Relaxed structures from a DFT study of the aqueous cleavage of the V-O bond of VO(OH)2-OVO(OH)2 (a cluster model of V2O5) by OH⁻; 3 further explicit waters, hydrolysis

They can include metastable forms and fragments. Learned potentials proposed many of the starting structures.

The reactants' complex (11 H, 11 O and 2 V atoms, charge -1, singlet), relaxed in B3LYP-D4 in a continuum of water:
24
pbc="F F F"
O -3.8 -0.766 -0.31
V -2.357 -0.073 -0.593
O -2.498 1.144 -1.675
O -1.687 0.558 0.964
O -1.194 -1.32 -1.281
V 0.458 -1.869 -1.261
O 0.74 -2.8 -2.529
O 0.753 -2.792 0.212
O 0.154 2.513 0.585
O 0.051 -1.136 2.198
O 0.182 1.937 -2.169
O 1.567 -0.477 -1.31
O 1.994 0.5 1.163
H 0.194 2.454 -0.398
H -1.059 1.331 0.861
H 0.487 -2.281 1.033
H 0.908 1.957 0.876
H -0.186 -1.371 3.107
H -0.766 1.686 -2.129
H 0.659 1.096 -2.019
H -0.685 -0.573 1.844
H 1.762 -0.071 -0.414
H 1.435 -0.106 1.706
H 2.887 0.461 1.538

The products' complex (11 H, 11 O and 2 V atoms, charge -1, singlet), relaxed in B3LYP-D4 in a continuum of water:
24
pbc="F F F"
O -3.59 -0.357 -1.801
V -2.084 -0.435 -1.218
O -1.162 0.958 -1.87
O -1.279 -1.994 -1.73
O -2.078 -0.379 0.445
V 0.441 2.204 1.316
O 0.914 3.652 1.858
O 1.292 0.835 2.215
O -1.33 2.046 1.591
O 0.794 2.014 -0.287
O 2.464 0.023 -1.203
O 1.129 -2.221 -0.467
O 0.034 -1.349 1.611
H -0.433 1.318 -1.3
H -1.634 -2.496 -2.482
H 1.568 0.982 3.135
H -1.719 1.244 1.161
H 2.528 0.146 -2.162
H 1.647 -1.438 -0.794
H 1.882 0.756 -0.891
H 0.545 -1.75 0.775
H 0.324 -2.247 -1.039
H 0.57 -0.543 1.923
H -0.826 -0.97 1.215
